Relaxed structures: amorphous Ga70Si30 oxide

A learned potential made each cell by melting and quenching, and DFT then relaxed it at 0 K.

A cell of the glass, with its volume free (Ga26O61Si11), relaxed in r2SCAN+rVV10:
98
Lattice="10.6267 0 0 0 10.6267 0 0 0 10.6267" pbc="T T T"
O 7.874 5.656 0.013
O 5.106 3.436 0.144
Ga 2.862 9.153 0.175
Ga 3.321 3.618 0.317
O 1.279 8.078 0.271
Ga 0.089 9.429 0.494
O 7.497 2.962 0.613
O 4.618 9.77 0.68
Ga 5.947 1.957 1.024
Ga 9.46 5.382 1.045
O 0.774 5.669 1.039
O 10.316 1.898 1.066
O 1.764 10.292 1.166
Ga 1.543 1.475 1.26
O 1.976 3.368 1.736
Ga 4.344 6.882 1.727
O 6.65 0.337 1.826
O 6.063 6.401 1.794
O 8.806 7.007 1.832
O 3.294 5.417 1.879
O 9.758 9.803 2.02
Si 1.783 4.96 2.136
Ga 5.338 9.638 2.417
O 4.771 2.234 2.485
Si 7.315 7.15 2.49
O 9.755 4.266 2.61
O 6.997 8.748 2.808
Ga 8.138 10.332 2.795
Ga 10.172 2.337 2.891
O 4.121 8.247 2.976
O 0.928 1.143 3.19
O 8.515 1.716 3.34
O 1.271 5.324 3.638
Ga 0.238 10.067 3.596
O 4.404 10.614 3.803
Si 4.838 1.587 3.943
O 7.318 6.509 3.964
Si 10.464 4.715 4.062
O 1.488 8.947 4.169
Ga 3.237 9.191 4.397
O 6.366 1.458 4.538
O 7.467 3.912 4.467
O 9.079 10.051 4.473
Si 7.715 2.327 4.631
O 0.027 3.222 4.67
Si 7.863 5.401 4.939
O 9.496 5.588 4.972
O 4.006 2.312 5.116
O 8.564 2.113 6.035
O 6.59 8.598 6.049
Ga 8.279 9.795 6.13
O 3.74 9.179 6.205
Ga 10.439 2.577 6.437
O 7.238 5.826 6.361
O 8.922 7.932 6.618
Si 4.389 2.557 6.696
Si 7.386 7.375 6.817
O 5.931 2.946 6.941
O 6.921 0.283 7.001
O 1.056 1.435 6.994
Ga 5.341 9.906 6.951
O 0.942 8.963 7.106
O 3.46 3.746 7.256
O 4.154 1.09 7.448
O 10.199 4.057 7.424
O 9.413 10.279 7.536
Ga 7.397 2.107 7.615
Ga 2.623 8.284 7.584
O 3.954 6.994 7.826
Ga 10.335 7.7 7.935
Ga 0.822 10.591 7.966
Ga 3.834 5.16 8.291
O 1.381 6.93 8.415
O 6.957 7.436 8.354
O 7.789 3.902 8.561
Si 9.295 4.613 8.613
O 9.345 6.23 8.629
O 5.194 9.365 8.764
O 8.709 1.553 8.915
O 2.61 9.925 8.995
Si 8.977 10.465 9.1
Ga 3.76 0.859 9.239
O 5.395 5.503 9.255
Ga 5.216 7.387 9.255
O 9.426 8.612 9.563
O 10.539 0.102 9.721
O 2.657 4.854 9.737
Ga 8.021 7.374 9.916
O 7.621 10.263 9.946
O 5.518 0.928 9.991
O 9.896 4.133 10.105
Ga 6.619 4.374 10.091
Ga 1.785 6.447 10.164
Si 6.009 9.891 10.167
O 2.729 1.893 10.395
Ga 9.094 2.482 10.48
O 3.692 7.389 10.608
O 6.434 8.261 10.613

A cell of the glass, with its volume free (Ga26O61Si11), relaxed in r2SCAN+rVV10:
98
Lattice="10.9124 0 0 0 10.9124 0 0 0 10.9124" pbc="T T T"
Si 1.547 10.397 0.099
O 0.155 9.581 0.193
O 7.72 5.786 0.254
O 6.43 7.937 0.332
O 1.193 1.062 0.438
Ga 10.708 5.104 0.368
O 4.063 6.657 0.378
Ga 3.99 8.464 0.726
O 0.017 3.236 0.851
O 5.286 4.439 0.925
Ga 3.214 5.124 1.02
O 1.397 5.941 1.011
O 2.625 9.642 1.05
O 9.355 0.709 1.201
Ga 6.368 2.998 1.21
O 8.568 8.682 1.386
Ga 10.013 9.882 1.733
Ga 0.097 1.743 1.969
Ga 8.082 5.584 2.028
O 9.888 5.76 1.969
O 6.264 1.401 2.07
O 7.811 3.763 2.304
Ga 6.851 8.46 2.298
O 4.952 8.707 2.279
Ga 0.525 6.636 2.482
O 3.177 4.817 2.856
O 0.075 8.42 2.913
O 10.786 0.214 3.069
O 7.216 6.721 3.19
O 1.59 2.153 3.269
O 4.157 0.363 3.359
O 2.468 7.734 3.388
Si 5.405 1.351 3.465
O 4.823 2.862 3.596
Ga 3.946 9.519 3.63
Ga 3.061 3.135 3.697
O 10.072 3.577 3.687
Si 8.475 3.352 3.753
O 7.016 9.469 3.824
Si 1.252 8.678 4.048
O 8.347 1.83 4.147
O 1.069 5.792 4.105
O 2.096 10.048 4.112
Ga 2.929 6.127 4.163
Ga 1.124 0.698 4.363
O 7.707 4.36 4.808
O 6.137 0.991 4.889
Ga 10.742 4.738 4.893
Ga 7.735 6.368 4.97
O 4.255 8.491 5.118
O 9.575 6.113 5.193
Si 7.445 9.499 5.361
Si 7.627 1.247 5.487
O 0.657 8.446 5.518
O 3.87 5.693 5.601
O 2.763 3.314 5.663
O 8.33 8.156 5.666
O 8.379 10.749 5.763
O 0.826 1.101 6.08
Ga 10.078 7.651 6.094
Si 3.905 4.309 6.43
O 6.227 9.555 6.444
O 5.32 3.633 6.567
Ga 7.088 3.962 6.604
O 0.142 4.134 6.611
O 6.872 6.048 6.596
Si 4.772 8.856 6.575
O 7.702 2.207 6.75
Ga 1.291 2.653 6.775
O 3.705 9.77 7.42
O 5.046 7.611 7.59
O 10.365 6.955 7.764
O 8.389 4.424 7.9
O 3.273 4.481 7.908
Ga 10.208 5.086 8.029
Si 6.35 6.722 8.001
O 1.417 2.844 8.694
O 7.373 7.781 8.832
Si 3.107 9.391 8.872
O 1.15 5.461 9.042
O 5.896 5.594 9.039
O 2.21 8.059 8.961
Si 2.255 4.269 9.11
Ga 0.631 7.283 9.247
Ga 8.488 3.256 9.316
O 9.582 1.682 9.41
O 2.187 10.568 9.5
O 10.007 4.291 9.738
Ga 6.326 9.126 9.75
O 7.36 10.53 9.825
O 4.447 9.198 9.882
Ga 0.275 2.266 10.151
O 10.181 6.953 10.444
Ga 8.329 0.857 10.638
O 7.351 2.537 10.573
O 2.809 3.976 10.566
Ga 8.425 7.513 10.73
Ga 5.801 5.942 10.835

A cell of the glass, with its volume free (Ga26O63Si12), relaxed in r2SCAN+rVV10:
101
Lattice="11.0297 0 0 0 11.0297 0 0 0 11.0297" pbc="T T T"
Si 3.016 3.661 0.003
O 0.47 4.719 0.195
O 3.387 5.179 0.399
O 1.215 8.806 0.37
Si 10.442 0.629 0.6
Si 8.693 7.539 0.736
O 10.534 2.185 1.046
Ga 5.558 2.27 1.103
Ga 8.735 2.968 1.277
O 2.207 3.043 1.375
O 10.065 7.826 1.518
O 7.264 2.011 1.551
O 7.609 6.875 1.696
Si 0.632 8.094 1.686
Ga 0.394 3.782 1.753
O 4.24 8.785 1.798
O 10.551 10.829 1.989
Ga 3.976 5.236 2.084
O 1.493 6.806 2.118
O 4.532 1.157 2.213
Ga 3.958 10.462 2.195
O 5.074 3.746 2.345
O 2.131 0.188 2.382
O 9.592 4.115 2.477
Ga 2.862 1.888 2.63
O 5.134 6.489 2.725
Si 6.723 6.656 3.036
O 0.845 9.005 3.04
Si 0.741 10.621 3.047
O 2.656 5.153 3.501
Ga 4.473 8.232 3.535
O 0.702 3.28 3.649
Si 1.871 6.63 3.73
O 9.221 1.589 3.878
O 7.292 5.464 3.915
O 6.556 8.087 3.857
Ga 5.18 3.237 4.086
Ga 9.922 3.326 4.139
O 4.244 10.077 4.141
O 6.991 10.886 4.061
O 3.38 2.499 4.277
O 3.01 7.547 4.375
O 0.65 0.256 4.481
Si 7.757 1.224 4.488
O 0.453 6.586 4.51
O 6.819 2.532 4.57
Ga 2.108 3.791 4.759
O 9.539 9.563 4.914
Ga 7.76 8.966 5.014
Ga 5.434 10.843 5.238
Ga 10.521 7.916 5.334
Ga 10.157 0.292 5.46
O 5.051 4.318 5.524
O 9.267 4.222 5.603
Ga 8.038 5.622 5.564
O 8.729 7.333 5.633
O 8.366 0.725 6.003
O 6.36 9.476 6.218
O 10.663 2.169 6.257
O 2.117 4.59 6.343
O 5.66 1.162 6.487
O 0.565 8.493 6.671
Ga 3.793 5.033 6.827
Ga 6.105 3.391 6.852
O 7.087 5.08 7.044
Ga 9.394 3.325 7.277
O 11.012 11.002 7.307
Ga 7.214 0.844 7.48
Si 0.52 1.564 7.534
O 2.086 1.651 7.452
O 4.514 6.547 7.5
O 7.651 2.626 7.734
O 4.567 3.615 7.92
Si 0.32 9.458 7.904
Ga 6.124 9.151 8.001
Ga 6.046 6.092 8.299
O 7.185 7.668 8.259
O 9.727 4.729 8.477
Ga 3.404 2.32 8.577
O 10.699 2.3 8.723
O 7.358 10.511 8.695
O 10.063 9.057 8.776
O 4.403 0.833 8.874
O 1.6 9.621 8.894
Ga 8.669 8.094 9.208
O 4.833 9.282 9.211
O 2.223 3.328 9.662
Ga 8.275 4.988 9.689
O 6.532 5.284 9.821
Ga 10.776 3.779 9.877
Si 4.559 10.701 9.946
O 9.018 6.653 10.404
Si 1.682 10.029 10.458
O 8.939 3.599 10.62
Ga 7.506 10.646 10.619
O 0.671 0.249 10.68
O 9.036 0.469 10.9
O 4.364 2.743 10.86
O 8.075 8.849 10.938
O 3.187 10.526 10.852
O 5.778 0.047 11.021

A cell of the glass, with its volume free (Ga26O61Si11), relaxed in r2SCAN+rVV10:
98
Lattice="10.6005 0 0 0 10.6005 0 0 0 10.6005" pbc="T T T"
O 7.899 7.261 0.544
Ga 7.043 0.613 0.581
Si 4.271 6.167 0.588
Ga 10.146 0.345 0.651
Ga 5.812 3.548 0.868
O 2.778 5.757 0.945
O 3.6 9.02 1.154
O 8.5 10.238 1.211
O 4.011 3.12 1.284
O 6.096 9.497 1.294
Ga 2.441 10.437 1.308
O 8.897 3.514 1.521
O 6.176 1.841 1.606
O 0.736 9.73 1.73
O 0.214 1.597 1.801
Ga 2.534 4.175 1.814
Ga 7.854 8.567 1.763
O 0.767 4.14 2.047
O 5.035 6.578 1.969
Si 10.292 2.999 2.325
O 6.714 4.643 2.471
O 3.54 0.423 2.732
Ga 4.38 2.063 2.785
Ga 4.721 9.493 2.751
O 9.468 8.371 2.973
Si 5.984 5.991 3.111
Si 0.24 9.295 3.243
O 7.099 7.195 3.376
O 3.066 3.416 3.483
Ga 8.116 4.063 3.589
O 9.611 2.998 3.828
O 1.401 8.326 3.839
O 4.054 8.216 3.934
O 5.984 9.911 4.154
O 5.381 2.187 4.291
O 9.344 5.583 4.344
O 10.577 10.442 4.339
O 5.253 5.387 4.441
Ga 8.762 7.319 4.357
Si 2.706 8.35 4.789
O 1.27 4.556 4.913
Si 2.407 3.395 4.959
O 8.036 0.971 5.205
Ga 6.2 0.813 5.325
O 7.425 3.757 5.273
O 2.027 1.934 5.399
Si 10.512 5.203 5.507
O 8.249 8.585 5.529
Ga 6.361 8.654 5.499
Ga 5.58 3.488 5.675
O 2.74 6.974 5.692
Ga 4.428 6.228 5.902
O 2.747 9.602 5.862
Ga 9.189 10.235 5.889
Ga 1.196 0.415 6.037
Ga 8.805 2.547 5.983
O 3.637 3.989 5.959
O 0.173 6.574 6.292
O 5.81 7.238 6.408
O 9.91 4.091 6.541
O 10.184 1.311 6.585
O 0.137 9.456 6.672
O 5.745 1.949 6.765
O 6.095 9.992 6.808
Ga 1.762 6.624 7.327
O 2.111 0.499 7.843
O 8.346 2.537 7.85
O 5.557 4.157 7.796
O 3.895 5.991 7.755
Ga 3.053 9.504 7.795
O 8.402 10.354 7.794
Ga 3.467 4.132 7.884
O 1.645 4.895 8.009
Ga 6.565 2.604 8.337
Ga 0.043 4.029 8.29
Si 6.849 10.109 8.259
O 1.826 8.164 8.355
Ga 0.035 8.907 8.414
Ga 9.586 1.163 8.452
Ga 5.574 5.867 8.718
O 0.623 2.337 8.843
O 7.306 6.255 8.75
O 4.477 9.791 8.841
O 3.289 2.676 8.899
O 9.474 7.693 9.013
Si 2.095 1.606 9.063
O 6.519 0.782 9.318
O 6.932 8.81 9.275
Si 7.982 7.472 9.533
O 10.497 10.4 9.511
O 9.611 4.382 9.722
O 4.64 7.217 10.007
O 7.102 3.414 10.111
O 8.959 1.7 10.309
O 5.105 4.958 10.444
Ga 4.896 8.979 10.397
O 2.221 0.914 10.503
Si 8.701 3.329 10.489
